Relaxed structures from a DFT study of Hf(NEtMe)4 adsorbed on amorphous Si3N4 with 4.3 NH2 and 4.3 NH per nm²

They can include metastable forms and reference structures, such as a clean host or a free molecule. Learned potentials proposed many of the starting structures, and made any amorphous part.

A slab (C12H88HfN96Si62), relaxed in r2SCAN+rVV10 with the first 78 atoms held:
259
Lattice="14.8504 0 0 -0.2059 15.6823 0 0 0 33" pbc="T T F"
H 13.02 4.703 5
H 5.492 12.544 5
H 11.577 2.737 5.169
H 2.224 5.796 5.18
H 4.048 10.578 5.169
H 9.546 13.637 5.18
H 4.895 0.087 5.398
H 6.408 2.757 5.417
H 12.217 7.928 5.398
H 13.73 10.598 5.417
H 0.223 4.558 5.589
H 7.545 12.399 5.589
H 4.157 3.87 5.727
H 11.479 11.711 5.727
H 0.017 7.137 5.786
H 7.34 14.978 5.786
Si 12.192 3.86 5.898
Si 4.664 11.701 5.898
H 9.923 7.277 6.009
H 2.395 15.118 6.009
H 13.265 0.943 6.179
H 5.737 8.784 6.179
N 12.342 7.451 6.282
N 4.814 15.292 6.282
H 1.965 1.413 6.474
N 8.97 2.868 6.483
N 0.587 4.529 6.536
Si 2.178 5.07 6.478
H 9.287 9.254 6.474
N 1.441 10.709 6.483
N 7.909 12.37 6.536
Si 9.501 12.911 6.478
N 3.631 4.099 6.553
H 8.647 6.42 6.608
H 5.314 6.986 6.606
N 10.953 11.94 6.553
H 1.118 14.262 6.608
H 12.636 14.827 6.606
Si 7.124 2.7 6.714
N 10.98 4.927 6.706
Si 14.446 10.541 6.714
N 3.452 12.768 6.706
N 5.484 6.014 6.828
N 12.807 13.855 6.828
Si 10.975 6.671 6.867
Si 13.918 7.426 6.882
Si 3.447 14.512 6.867
Si 6.389 15.267 6.882
N 8.33 5.551 7.019
N 0.802 13.392 7.019
N 13.073 3.293 7.276
N 5.545 11.134 7.276
N 2.119 1.667 7.433
Si 9.514 4.366 7.401
N 9.441 9.508 7.433
Si 1.986 12.207 7.401
N 6.909 1.189 7.522
Si 13.011 1.568 7.501
N 14.232 9.03 7.522
Si 5.483 9.409 7.501
Si 4.238 5.205 7.707
Si 11.56 13.046 7.707
Si 14.318 4.451 7.774
Si 6.811 5.541 7.783
N 2.79 6.118 7.84
Si 6.79 12.292 7.774
Si 14.133 13.382 7.783
N 10.112 13.959 7.84
Si 9.845 1.893 7.914
N 6.641 3.792 7.904
Si 2.317 9.735 7.914
N 13.963 11.633 7.904
N 11.346 1.037 7.985
N 3.818 8.878 7.985
N 14.023 6.166 8.137
N 6.495 14.007 8.137
N 10.729 7.092 8.543
N 3.201 14.934 8.543
Si 3.167 1.052 8.628
N 14.388 1.143 8.564
Si 0.958 2.171 8.623
Si 10.464 8.858 8.627
N 6.872 8.951 8.563
Si 8.273 10.007 8.616
N 9.863 3.399 8.787
Si 2.985 7.557 8.761
N 2.338 11.222 8.777
Si 10.204 15.388 8.831
N 9.016 0.719 8.88
N 1.544 8.515 8.938
N 4.629 1.758 9.044
N 0.46 3.775 9.027
N 11.951 9.514 9.004
Si 12.88 10.919 9.038
N 7.758 11.61 8.995
Si 5.551 3.208 9.137
Si 7.38 1.17 9.24
Si 14.728 8.902 9.201
N 4.512 4.587 9.297
N 12.001 12.352 9.341
N 13.746 14.19 9.318
N 6.438 6.305 9.399
N 2.132 1.828 9.826
N 9.459 9.67 9.809
Si 6.301 14.224 9.82
Si 13.807 6.302 9.851
Si 7.099 7.791 9.935
Si 14.31 15.672 9.896
Si 11 6.223 10.13
N 14.157 10.299 10.062
Si 3.512 14.094 10.094
N 6.793 2.589 10.167
N 3.965 7.402 10.181
N 13.716 7.927 10.231
N 6.376 0.153 10.259
N 12.522 5.291 10.299
Si 4.976 5.938 10.269
N 5.018 13.2 10.291
Si 2.708 11.24 10.423
N 10.826 15.177 10.439
Si 10.154 3.366 10.461
H 1.139 6.476 10.462
Si 13.046 13.169 10.511
Si 4.931 1.02 10.633
Si 12.283 8.826 10.605
Si 8.052 12.19 10.599
N 7.752 13.832 10.569
N 0.887 15.07 10.629
Si 0.685 4.252 10.709
N 0.356 5.895 10.744
N 8.48 7.207 10.736
N 4.265 10.528 10.75
N 2.456 12.905 10.736
N 11.703 2.602 10.787
N 9.974 5.04 10.848
N 11.123 7.656 11.141
Si 4.59 8.832 11.114
N 3.544 15.491 11.147
Si 11.91 0.902 11.246
Si 10.048 10.494 11.232
N 9.66 12.159 11.191
N 13.662 0.676 11.252
Si 2.634 2.481 11.346
N 6.3 8.617 11.261
N 9.096 2.461 11.441
Si 12.691 3.91 11.398
Si 5.257 11.844 11.392
N 14.48 12.522 11.381
Si 0.994 13.535 11.407
H 7.899 14.32 11.445
N 1.611 10.458 11.482
Si -0.046 10.843 11.526
Si 10.437 13.743 11.525
N 14.355 3.384 11.618
N 2.21 4.119 11.552
N 11.714 10.184 11.554
N 6.919 11.337 11.605
N 4.301 2.275 11.654
Si 7.503 3.037 11.695
Si 8.566 5.702 11.692
N 4.737 5.545 11.934
Si 9.535 7.944 11.887
N 12.088 13.497 11.893
Si 1.925 15.672 11.867
N 7.357 4.65 12.06
Si 14.633 1.776 12.24
H 9.557 1.915 12.162
Si 7.257 9.751 12.237
H 2.013 9.865 12.195
H 5.623 5.114 12.292
N 9.018 9.559 12.327
N 1.551 1.532 12.35
H 1.236 6.485 12.448
H 4.835 2.53 12.479
Si 3.18 5.177 12.526
H 12.05 10.267 12.506
H 2.557 7.47 12.675
N 3.889 8.688 12.702
H 12.408 13.02 12.723
N 11.287 0.871 12.871
N 2.143 6.551 12.922
N 9.494 14.244 12.863
N 1.485 14.341 12.887
H 6.882 1.112 12.967
N 6.79 2.121 13.014
N 12.219 4.432 12.972
N 9.171 6.71 13.013
N 14.184 10.19 13.009
N 4.77 12.351 12.962
H 11.27 4.767 13.069
H 3.845 12.736 13.079
H 4.361 7.967 13.243
H 4.058 9.554 13.202
H 9.424 15.201 13.171
H 14.558 9.299 13.317
H 8.868 13.599 13.315
H 11.511 0.027 13.386
H 11.676 1.647 13.395
H 13.714 6.804 13.49
H 2.076 13.935 13.597
H 12.462 3.804 13.727
H 5.044 11.769 13.742
N 13.923 1.673 13.815
H 9.734 6.4 13.789
N 6.576 9.673 13.833
H 14.174 10.827 13.794
H 7.123 2.43 13.918
H 14.77 5.497 13.993
H 13.713 0.723 14.094
H 3.611 2.621 14.06
H 1.152 3.405 14.057
H 6.515 8.722 14.181
H 5.584 4.385 14.263
N 3.458 4.735 14.297
H 5.12 6.077 14.393
C 14.19 6.352 14.371
H 7.137 10.19 14.502
H 14.434 2.119 14.561
C 4.852 5.069 14.706
C 3.177 3.345 14.756
H 2.457 9.569 14.759
C 1.704 3.065 14.934
H 1.554 1.989 15.009
H 13.388 5.925 14.987
N 0.154 7.294 15.133
H 13.391 8.629 15.183
H 4.149 9.814 15.207
Hf 2.039 6.562 15.27
C 3.184 9.431 15.562
H 3.698 3.2 15.705
H 1.308 3.565 15.815
H 4.937 5.008 15.793
H 0.483 10.012 15.849
C 14.143 8.205 15.866
N 3.26 8.033 15.956
H 5.993 7.5 16.196
H 2.871 10.054 16.411
H 13.565 7.628 16.609
H 5.733 9.195 16.623
C 0.031 9.326 16.566
H 14.467 5.589 16.875
C 5.564 8.168 16.947
N 1.7 5.48 16.996
C 4.082 7.873 17.153
H 0.829 8.935 17.202
H 14.192 9.896 17.192
H 3.677 4.799 17.286
H 3.972 6.854 17.525
C 0.382 5.298 17.595
C 2.685 4.712 17.73
H 2.432 3.639 17.754
H 0.218 4.226 17.803
H 6.11 8.019 17.88
H 3.691 8.53 17.948
H 0.287 7.158 18.693
H 2.779 5.043 18.773
C 0.169 6.09 18.883
H 14.014 5.92 19.273
H 0.879 5.804 19.661

A slab (C12H88HfN96Si62), relaxed in r2SCAN+rVV10 with the first 78 atoms held:
259
Lattice="14.8504 0 0 -0.2059 15.6823 0 0 0 33" pbc="T T F"
H 13.02 4.703 5
H 5.492 12.544 5
H 11.577 2.737 5.169
H 2.224 5.796 5.18
H 4.048 10.578 5.169
H 9.546 13.637 5.18
H 4.895 0.087 5.398
H 6.408 2.757 5.417
H 12.217 7.928 5.398
H 13.73 10.598 5.417
H 0.223 4.558 5.589
H 7.545 12.399 5.589
H 4.157 3.87 5.727
H 11.479 11.711 5.727
H 0.017 7.137 5.786
H 7.34 14.978 5.786
Si 12.192 3.86 5.898
Si 4.664 11.701 5.898
H 9.923 7.277 6.009
H 2.395 15.118 6.009
H 13.265 0.943 6.179
H 5.737 8.784 6.179
N 12.342 7.451 6.282
N 4.814 15.292 6.282
H 1.965 1.413 6.474
N 8.97 2.868 6.483
N 0.587 4.529 6.536
Si 2.178 5.07 6.478
H 9.287 9.254 6.474
N 1.441 10.709 6.483
N 7.909 12.37 6.536
Si 9.501 12.911 6.478
N 3.631 4.099 6.553
H 8.647 6.42 6.608
H 5.314 6.986 6.606
N 10.953 11.94 6.553
H 1.118 14.262 6.608
H 12.636 14.827 6.606
Si 7.124 2.7 6.714
N 10.98 4.927 6.706
Si 14.446 10.541 6.714
N 3.452 12.768 6.706
N 5.484 6.014 6.828
N 12.807 13.855 6.828
Si 10.975 6.671 6.867
Si 13.918 7.426 6.882
Si 3.447 14.512 6.867
Si 6.389 15.267 6.882
N 8.33 5.551 7.019
N 0.802 13.392 7.019
N 13.073 3.293 7.276
N 5.545 11.134 7.276
N 2.119 1.667 7.433
Si 9.514 4.366 7.401
N 9.441 9.508 7.433
Si 1.986 12.207 7.401
N 6.909 1.189 7.522
Si 13.011 1.568 7.501
N 14.232 9.03 7.522
Si 5.483 9.409 7.501
Si 4.238 5.205 7.707
Si 11.56 13.046 7.707
Si 14.318 4.451 7.774
Si 6.811 5.541 7.783
N 2.79 6.118 7.84
Si 6.79 12.292 7.774
Si 14.133 13.382 7.783
N 10.112 13.959 7.84
Si 9.845 1.893 7.914
N 6.641 3.792 7.904
Si 2.317 9.735 7.914
N 13.963 11.633 7.904
N 11.346 1.037 7.985
N 3.818 8.878 7.985
N 14.023 6.166 8.137
N 6.495 14.007 8.137
N 10.729 7.092 8.543
N 3.201 14.934 8.543
Si 3.139 1.016 8.626
N 14.397 1.111 8.567
Si 0.95 2.165 8.618
Si 10.492 8.891 8.625
N 6.86 8.992 8.562
Si 8.281 10.014 8.618
N 9.863 3.379 8.783
Si 2.887 7.547 8.832
N 2.338 11.241 8.785
Si 10.303 15.398 8.764
N 9.069 0.679 8.942
N 1.49 8.557 8.878
N 4.627 1.675 8.986
Si 5.547 3.083 9.036
N 0.436 3.768 8.996
N 7.785 11.616 9.022
N 11.95 9.603 9.052
Si 12.88 11.05 9.142
Si 7.4 1.064 9.204
Si 14.706 9.008 9.236
N 4.678 4.52 9.337
N 6.414 6.372 9.308
N 11.834 12.427 9.3
N 13.751 14.147 9.4
N 2.137 1.829 9.811
Si 13.832 6.379 9.821
N 9.454 9.663 9.817
Si 6.996 7.844 9.894
Si 6.29 14.143 9.85
Si 14.409 15.632 9.941
N 6.804 2.452 10.083
Si 11.047 6.251 10.091
Si 3.478 14.064 10.131
N 6.387 0.084 10.219
N 14.133 10.428 10.159
N 11.27 15.238 10.192
N 12.549 5.351 10.286
N 13.701 7.992 10.255
N 5.005 13.137 10.316
Si 12.29 13.782 10.273
Si 10.222 3.396 10.436
N 3.516 7.341 10.443
Si 5.72 5.352 10.498
Si 2.639 11.206 10.455
H 8.483 14.336 10.469
Si 4.958 0.992 10.59
Si 0.727 4.346 10.604
N 0.43 5.988 10.571
N 8.429 7.242 10.613
Si 12.259 8.858 10.633
N 9.989 5.066 10.734
Si 8.021 12.1 10.695
N 7.701 13.742 10.725
N 0.937 15.039 10.742
N 11.77 2.677 10.791
N 4.19 10.443 10.774
N 2.455 12.877 10.85
Si 12.092 0.978 11.148
N 3.587 15.503 11.128
Si 2.719 2.649 11.243
N 2.334 4.317 11.206
N 11.082 7.647 11.15
Si 4.402 8.749 11.248
N 13.81 0.771 11.267
N 7.165 4.714 11.332
N 6.155 8.531 11.262
Si 9.967 10.318 11.324
Si 12.778 4.003 11.4
Si 8.528 5.71 11.387
H 0.591 6.472 11.448
N 1.59 10.293 11.433
Si 5.171 11.747 11.404
N 9.111 2.637 11.504
Si 7.459 3.043 11.527
Si 3.116 5.904 11.527
N 9.55 11.953 11.513
N 4.377 2.329 11.553
N 14.438 3.49 11.604
N 11.64 10.129 11.648
N 6.841 11.24 11.62
Si -0.009 10.853 11.692
Si 1.041 13.531 11.697
Si 2.205 0.098 11.884
N 4.768 5.652 11.893
Si 9.461 7.834 11.862
N 12.072 13.393 11.945
N -0.157 12.463 12.074
Si 14.774 1.906 12.233
H 9.499 2.013 12.199
Si 7.131 9.633 12.245
H 2.047 9.745 12.153
N 1.682 1.71 12.324
N 8.893 9.379 12.345
H 12.964 12.95 12.281
H 4.817 2.575 12.433
Si 10.533 12.948 12.533
H 8.556 14.193 12.533
H 12.089 10.233 12.552
N 11.39 0.765 12.735
H 5.091 5.151 12.709
N 2.152 6.44 12.835
N 9.008 6.505 12.876
N 3.817 8.721 12.889
H 14.307 8.865 12.862
H 5.419 15.069 12.918
H 9.825 15.198 12.878
H 7.125 15.542 12.933
N 12.306 4.541 12.966
N 14.162 9.863 12.981
N 4.683 12.2 12.997
N 1.651 14.543 13.014
N 6.774 2.577 13.052
H 11.379 4.928 13.066
H 3.71 12.433 13.137
N 9.439 14.248 13.051
H 2.188 7.381 13.194
H 6.637 13.858 13.169
H 11.667 15.677 13.194
H 11.582 1.58 13.31
H 6.899 1.633 13.391
H 1.614 5.787 13.379
H 4.094 7.894 13.406
H 4.173 9.524 13.397
C 6.382 14.891 13.398
H 9.599 6.093 13.583
H 12.536 3.932 13.739
H 5.033 11.61 13.741
N 14.102 1.813 13.834
H 7.001 3.227 13.795
H 2.242 14.228 13.767
N 6.509 9.559 13.865
H 14.519 10.121 13.893
H 12.824 11.669 13.918
H 10.793 10.21 14.148
H 14.146 0.857 14.173
H 6.31 8.611 14.162
H 9.221 10.979 14.215
N 10.834 12.348 14.23
H 12.692 13.328 14.414
H 14.637 2.373 14.49
H 7.144 9.957 14.546
C 10.241 11.045 14.588
C 12.284 12.333 14.597
H 10.016 2.323 14.652
C 6.273 15.102 14.881
H 6.118 0.442 15.093
H 5.485 14.434 15.269
H 11.593 2.503 15.442
Hf 9.375 14.073 15.382
H 12.65 0.596 15.605
C 10.518 2.418 15.617
N 7.502 14.874 15.623
H 10.233 10.929 15.668
H 7.623 12.045 15.651
H 12.293 14.553 15.94
C 12.569 11.897 16.024
N 10.476 15.626 16.043
H 10.184 3.348 16.084
H 12.436 10.823 16.156
C 11.917 15.539 16.217
H 13.608 12.133 16.259
C 10.176 1.232 16.515
H 9.092 1.172 16.602
H 8.313 10.8 16.702
C 8.033 11.864 16.657
H 11.93 12.403 16.748
N 9.141 12.757 16.946
C 7.194 15.091 17.038
H 6.992 0.419 17.19
H 12.404 0.032 17.265
H 7.202 12.016 17.36
H 6.438 14.379 17.397
H 10.576 1.415 17.525
H 8.074 14.991 17.673
H 11.447 13.709 18.235
C 9.59 12.579 18.31
H 10.086 11.598 18.426
H 10.052 14.653 18.742
C 10.521 13.67 18.809
H 8.71 12.539 18.975
H 10.785 13.485 19.851

A slab (C12H88HfN96Si62), relaxed in r2SCAN+rVV10 with the first 78 atoms held:
259
Lattice="14.8504 0 0 -0.2059 15.6823 0 0 0 33" pbc="T T F"
H 13.02 4.703 5
H 5.492 12.544 5
H 11.577 2.737 5.169
H 2.224 5.796 5.18
H 4.048 10.578 5.169
H 9.546 13.637 5.18
H 4.895 0.087 5.398
H 6.408 2.757 5.417
H 12.217 7.928 5.398
H 13.73 10.598 5.417
H 0.223 4.558 5.589
H 7.545 12.399 5.589
H 4.157 3.87 5.727
H 11.479 11.711 5.727
H 0.017 7.137 5.786
H 7.34 14.978 5.786
Si 12.192 3.86 5.898
Si 4.664 11.701 5.898
H 9.923 7.277 6.009
H 2.395 15.118 6.009
H 13.265 0.943 6.179
H 5.737 8.784 6.179
N 12.342 7.451 6.282
N 4.814 15.292 6.282
H 1.965 1.413 6.474
N 8.97 2.868 6.483
N 0.587 4.529 6.536
Si 2.178 5.07 6.478
H 9.287 9.254 6.474
N 1.441 10.709 6.483
N 7.909 12.37 6.536
Si 9.501 12.911 6.478
N 3.631 4.099 6.553
H 8.647 6.42 6.608
H 5.314 6.986 6.606
N 10.953 11.94 6.553
H 1.118 14.262 6.608
H 12.636 14.827 6.606
Si 7.124 2.7 6.714
N 10.98 4.927 6.706
Si 14.446 10.541 6.714
N 3.452 12.768 6.706
N 5.484 6.014 6.828
N 12.807 13.855 6.828
Si 10.975 6.671 6.867
Si 13.918 7.426 6.882
Si 3.447 14.512 6.867
Si 6.389 15.267 6.882
N 8.33 5.551 7.019
N 0.802 13.392 7.019
N 13.073 3.293 7.276
N 5.545 11.134 7.276
N 2.119 1.667 7.433
Si 9.514 4.366 7.401
N 9.441 9.508 7.433
Si 1.986 12.207 7.401
N 6.909 1.189 7.522
Si 13.011 1.568 7.501
N 14.232 9.03 7.522
Si 5.483 9.409 7.501
Si 4.238 5.205 7.707
Si 11.56 13.046 7.707
Si 14.318 4.451 7.774
Si 6.811 5.541 7.783
N 2.79 6.118 7.84
Si 6.79 12.292 7.774
Si 14.133 13.382 7.783
N 10.112 13.959 7.84
Si 9.845 1.893 7.914
N 6.641 3.792 7.904
Si 2.317 9.735 7.914
N 13.963 11.633 7.904
N 11.346 1.037 7.985
N 3.818 8.878 7.985
N 14.023 6.166 8.137
N 6.495 14.007 8.137
N 10.729 7.092 8.543
N 3.201 14.934 8.543
Si 3.137 1.025 8.628
N 14.388 1.168 8.559
Si 0.962 2.193 8.616
Si 10.461 8.868 8.632
N 6.859 9.01 8.561
Si 8.283 10.035 8.614
N 9.86 3.392 8.787
Si 2.902 7.545 8.838
N 2.333 11.232 8.789
Si 10.222 15.387 8.835
N 9.026 0.709 8.889
N 1.5 8.549 8.887
N 4.621 1.683 9.001
Si 5.543 3.094 9.04
N 0.446 3.79 8.998
N 11.939 9.534 9.02
Si 12.871 10.938 9.041
N 7.769 11.632 8.997
Si 7.38 1.083 9.216
Si 14.707 8.929 9.217
N 4.679 4.534 9.343
N 6.422 6.386 9.316
N 11.999 12.374 9.341
N 13.74 14.229 9.312
N 2.145 1.861 9.808
Si 13.802 6.344 9.822
N 9.465 9.707 9.808
Si 6.263 14.183 9.823
Si 14.513 0.031 9.896
Si 6.984 7.874 9.897
N 6.792 2.483 10.093
Si 11.03 6.263 10.105
N 14.118 10.327 10.091
Si 3.485 14.094 10.103
N 13.684 7.952 10.249
N 6.354 0.111 10.254
N 12.514 5.326 10.275
N 4.974 13.163 10.269
Si 10.186 3.419 10.448
Si 5.723 5.367 10.509
N 3.518 7.367 10.458
Si 2.647 11.248 10.453
Si 13.042 13.21 10.504
N 10.833 15.216 10.456
Si 4.921 1.007 10.616
Si 0.706 4.339 10.622
N 0.398 5.976 10.592
N 8.427 7.312 10.616
Si 12.264 8.861 10.629
Si 8.024 12.182 10.62
N 7.708 13.816 10.595
N 0.893 15.144 10.621
N 11.712 2.664 10.825
N 9.959 5.097 10.761
N 4.178 10.501 10.839
N 2.417 12.928 10.767
N 11.084 7.676 11.147
N 3.541 15.507 11.144
N 2.31 4.323 11.236
N 9.63 12.174 11.234
N 13.687 0.749 11.262
Si 11.937 0.949 11.27
Si 2.69 2.656 11.262
N 6.161 8.587 11.267
Si 4.408 8.785 11.278
Si 10.014 10.509 11.254
Si 12.739 3.979 11.398
N 7.167 4.753 11.372
Si 8.52 5.784 11.421
Si 5.207 11.822 11.4
N 14.473 12.587 11.371
Si 0.979 13.616 11.43
N 9.088 2.658 11.518
Si 7.448 3.069 11.54
Si 3.107 5.915 11.538
H 0.517 6.471 11.468
N 1.549 10.461 11.507
Si 10.425 13.77 11.537
H 7.839 14.303 11.475
N 4.339 2.33 11.585
N 14.402 3.466 11.588
N 11.674 10.197 11.594
Si -0.086 10.9 11.556
N 6.872 11.303 11.582
Si 2.138 0.109 11.846
Si 9.47 7.958 11.837
N 4.757 5.657 11.895
N 12.077 13.519 11.887
Si 14.694 1.878 12.227
H 9.499 2.058 12.225
Si 7.169 9.72 12.226
N 1.619 1.698 12.318
N 8.951 9.545 12.32
H 1.989 9.932 12.252
H 4.798 2.595 12.45
H 11.977 10.258 12.557
H 5.088 5.183 12.723
H 12.423 13.059 12.716
N 9.471 14.313 12.848
N 11.328 0.932 12.902
N 2.17 6.447 12.863
N 8.999 6.637 12.878
N 3.797 8.762 12.909
N 1.458 14.475 12.884
N 6.747 2.502 13.028
N 12.303 4.545 12.969
N 4.788 12.417 12.96
H 11.349 4.857 13.095
N 14.139 10.305 13.05
H 3.873 12.829 13.077
H 6.831 1.511 13.223
H 2.109 7.409 13.153
H 9.487 15.262 13.187
H 1.534 5.822 13.329
H 11.578 0.097 13.42
H 11.726 1.716 13.412
H 3.998 7.909 13.42
H 4.218 9.524 13.433
H 8.924 13.668 13.392
H 9.587 6.249 13.601
H -0.121 9.685 13.591
H 2.011 14.095 13.638
H 12.599 3.965 13.743
H 13.729 10.975 13.693
N 14.052 1.795 13.835
H 7.055 3.015 13.844
N 6.532 9.643 13.836
H 5.039 11.84 13.752
H 13.879 0.845 14.142
H 10.827 8.29 14.137
H 12.559 8.59 14.071
H 11.049 12.129 14.093
H 6.377 8.695 14.158
H 11.984 6.942 14.285
H 14.669 2.227 14.514
H 7.135 10.1 14.511
C 11.789 7.985 14.574
H 10.675 10.506 14.667
H 13.846 13.444 14.692
H 12.186 14.063 14.669
H 14.436 6.998 14.89
H 1.606 8.476 14.867
C 10.988 11.5 14.992
H 1.46 10.868 15.054
C 13.019 13.788 15.321
H 9.126 7.744 15.511
H 0.966 6.184 15.641
H 10.17 11.917 15.604
C 0.273 7.021 15.739
N 12.23 11.44 15.741
C 1.039 8.329 15.804
H 13.345 14.693 15.841
N 11.831 8.181 16.012
C 0.978 10.701 16.031
N 0.193 9.478 16.05
H 0.352 11.578 16.23
C 12.591 12.722 16.327
H 11.005 6.306 16.439
Hf 13.052 9.708 16.503
H 14.535 6.865 16.648
C 9.433 7.783 16.558
H 1.809 8.264 16.593
C 10.89 7.359 16.744
H 1.773 10.685 16.792
H 9.293 8.808 16.912
H 11.744 13.114 16.917
H 13.404 12.563 17.047
H 8.766 7.13 17.126
H 11.148 7.409 17.806
H 11.006 10.541 18.279
N 12.989 9.891 18.518
H 0.133 9.592 18.976
C 11.718 10.313 19.081
C 14.032 9.693 19.506
H 11.253 9.546 19.712
H 11.828 11.224 19.688
H 13.76 7.565 19.78
H 14.115 10.589 20.143
C 13.822 8.468 20.392
H 12.904 8.544 20.976
H 14.651 8.353 21.093

A slab (H56N92Si62), relaxed in r2SCAN+rVV10 with the first 78 atoms held:
210
Lattice="14.8504 0 0 -0.2059 15.6823 0 0 0 26" pbc="T T F"
H 13.02 4.703 5
H 5.492 12.544 5
H 11.577 2.737 5.169
H 2.224 5.796 5.18
H 4.048 10.578 5.169
H 9.546 13.637 5.18
H 4.895 0.087 5.398
H 6.408 2.757 5.417
H 12.217 7.928 5.398
H 13.73 10.598 5.417
H 0.223 4.558 5.589
H 7.545 12.399 5.589
H 4.157 3.87 5.727
H 11.479 11.711 5.727
H 0.017 7.137 5.786
H 7.34 14.978 5.786
Si 12.192 3.86 5.898
Si 4.664 11.701 5.898
H 9.923 7.277 6.009
H 2.395 15.118 6.009
H 13.265 0.943 6.179
H 5.737 8.784 6.179
N 12.342 7.451 6.282
N 4.814 15.292 6.282
H 1.965 1.413 6.474
N 8.97 2.868 6.483
N 0.587 4.529 6.536
Si 2.178 5.07 6.478
H 9.287 9.254 6.474
N 1.441 10.709 6.483
N 7.909 12.37 6.536
Si 9.501 12.911 6.478
N 3.631 4.099 6.553
H 8.647 6.42 6.608
H 5.314 6.986 6.606
N 10.953 11.94 6.553
H 1.118 14.262 6.608
H 12.636 14.827 6.606
Si 7.124 2.7 6.714
N 10.98 4.927 6.706
Si 14.446 10.541 6.714
N 3.452 12.768 6.706
N 5.484 6.014 6.828
N 12.807 13.855 6.828
Si 10.975 6.671 6.867
Si 13.918 7.426 6.882
Si 3.447 14.512 6.867
Si 6.389 15.267 6.882
N 8.33 5.551 7.019
N 0.802 13.392 7.019
N 13.073 3.293 7.276
N 5.545 11.134 7.276
N 2.119 1.667 7.433
Si 9.514 4.366 7.401
N 9.441 9.508 7.433
Si 1.986 12.207 7.401
N 6.909 1.189 7.522
Si 13.011 1.568 7.501
N 14.232 9.03 7.522
Si 5.483 9.409 7.501
Si 4.238 5.205 7.707
Si 11.56 13.046 7.707
Si 14.318 4.451 7.774
Si 6.811 5.541 7.783
N 2.79 6.118 7.84
Si 6.79 12.292 7.774
Si 14.133 13.382 7.783
N 10.112 13.959 7.84
Si 9.845 1.893 7.914
N 6.641 3.792 7.904
Si 2.317 9.735 7.914
N 13.963 11.633 7.904
N 11.346 1.037 7.985
N 3.818 8.878 7.985
N 14.023 6.166 8.137
N 6.495 14.007 8.137
N 10.729 7.092 8.543
N 3.201 14.934 8.543
Si 3.167 1.045 8.625
N 14.383 1.142 8.568
Si 0.953 2.164 8.619
N 6.871 8.949 8.57
Si 10.463 8.861 8.626
Si 8.271 10.007 8.62
N 9.874 3.398 8.788
Si 2.972 7.551 8.78
N 2.345 11.225 8.781
Si 10.211 15.389 8.836
N 9.018 0.719 8.883
N 1.545 8.531 8.94
N 0.45 3.772 9.014
N 11.956 9.507 8.988
Si 12.874 10.92 9.032
N 7.761 11.611 8.995
N 4.626 1.757 9.064
Si 5.554 3.207 9.139
Si 7.381 1.162 9.23
Si -0.117 8.895 9.209
N 4.526 4.586 9.293
N 12.001 12.355 9.339
N 13.748 14.196 9.321
N 6.461 6.286 9.417
N 2.117 1.788 9.819
Si 13.832 6.309 9.839
N 9.463 9.673 9.812
Si 6.294 14.223 9.822
Si 7.076 7.796 9.944
Si 14.319 15.675 9.909
N 6.837 2.603 10.149
Si 11.024 6.235 10.115
N 14.127 10.287 10.075
Si 3.505 14.083 10.092
N 3.984 7.404 10.173
N 6.374 0.159 10.262
N 12.528 5.299 10.274
Si 4.991 5.923 10.299
N 13.723 7.923 10.257
N 5.012 13.194 10.282
Si 2.699 11.234 10.439
N 10.838 15.197 10.449
Si 10.189 3.369 10.454
Si 13.049 13.172 10.51
Si 4.913 0.995 10.645
N 0.426 5.91 10.642
Si 12.289 8.841 10.596
Si 8.045 12.194 10.601
N 7.745 13.836 10.569
Si 0.682 4.262 10.665
N 8.475 7.225 10.748
N 2.449 12.903 10.737
N 0.889 15.072 10.65
N 11.729 2.625 10.818
N 9.987 5.044 10.835
N 4.247 10.518 10.804
N 11.124 7.667 11.131
Si 4.552 8.809 11.165
Si 10.042 10.509 11.237
N 9.655 12.174 11.197
N 3.541 15.473 11.158
N 13.685 0.689 11.273
Si 11.938 0.914 11.266
Si 2.64 2.451 11.318
N 6.282 8.613 11.277
Si 12.73 3.942 11.402
N 2.22 4.085 11.413
Si 5.248 11.847 11.403
N 14.483 12.524 11.372
Si 0.995 13.533 11.416
H 7.902 14.316 11.449
N 9.138 2.474 11.457
H 0.552 6.44 11.493
N 11.698 10.184 11.549
N 1.597 10.48 11.512
Si -0.059 10.846 11.527
Si 10.44 13.756 11.528
N 14.383 3.386 11.606
N 6.912 11.337 11.6
N 4.308 2.269 11.651
Si 7.528 2.949 11.681
Si 8.646 5.746 11.674
N 4.761 5.531 11.941
Si 9.544 7.982 11.883
N 12.09 13.493 11.894
Si 1.927 15.665 11.894
N 7.467 4.61 12.083
H 1.98 9.779 12.137
H 9.608 1.958 12.195
Si 3.191 5.227 12.18
Si 7.235 9.755 12.242
Si 14.664 1.796 12.254
N 9.005 9.576 12.331
N 1.581 1.543 12.374
H 6.552 4.979 12.365
H 4.743 2.474 12.543
H 12.111 10.388 12.452
N 3.809 8.567 12.725
H 12.411 13.007 12.718
N 9.474 14.287 12.836
N 11.345 0.888 12.904
N 1.482 14.332 12.902
H 6.856 1.094 13.007
N 6.814 2.105 13.015
N 12.325 4.539 12.966
N 9.2 6.726 13.009
N 14.111 10.217 13
N 4.788 12.421 12.959
H 3.877 12.85 13.036
H 11.42 4.971 13.083
H 4.185 7.696 13.093
H 14.178 9.215 13.135
H 9.491 15.229 13.192
H 11.588 0.041 13.407
H 11.754 1.659 13.422
N 2.294 5.924 13.411
H 4.119 9.3 13.359
H 8.937 13.63 13.377
H 2.052 13.926 13.628
H 1.383 5.565 13.653
H 4.966 11.798 13.736
H 12.559 3.949 13.752
H 9.758 6.429 13.793
H 2.492 6.837 13.789
N 6.532 9.681 13.824
H 14.457 10.672 13.835
N 14.021 1.756 13.864
H 7.081 2.449 13.928
H 13.875 0.816 14.211
H 6.456 8.735 14.18
H 14.628 2.229 14.524
H 7.039 10.227 14.511
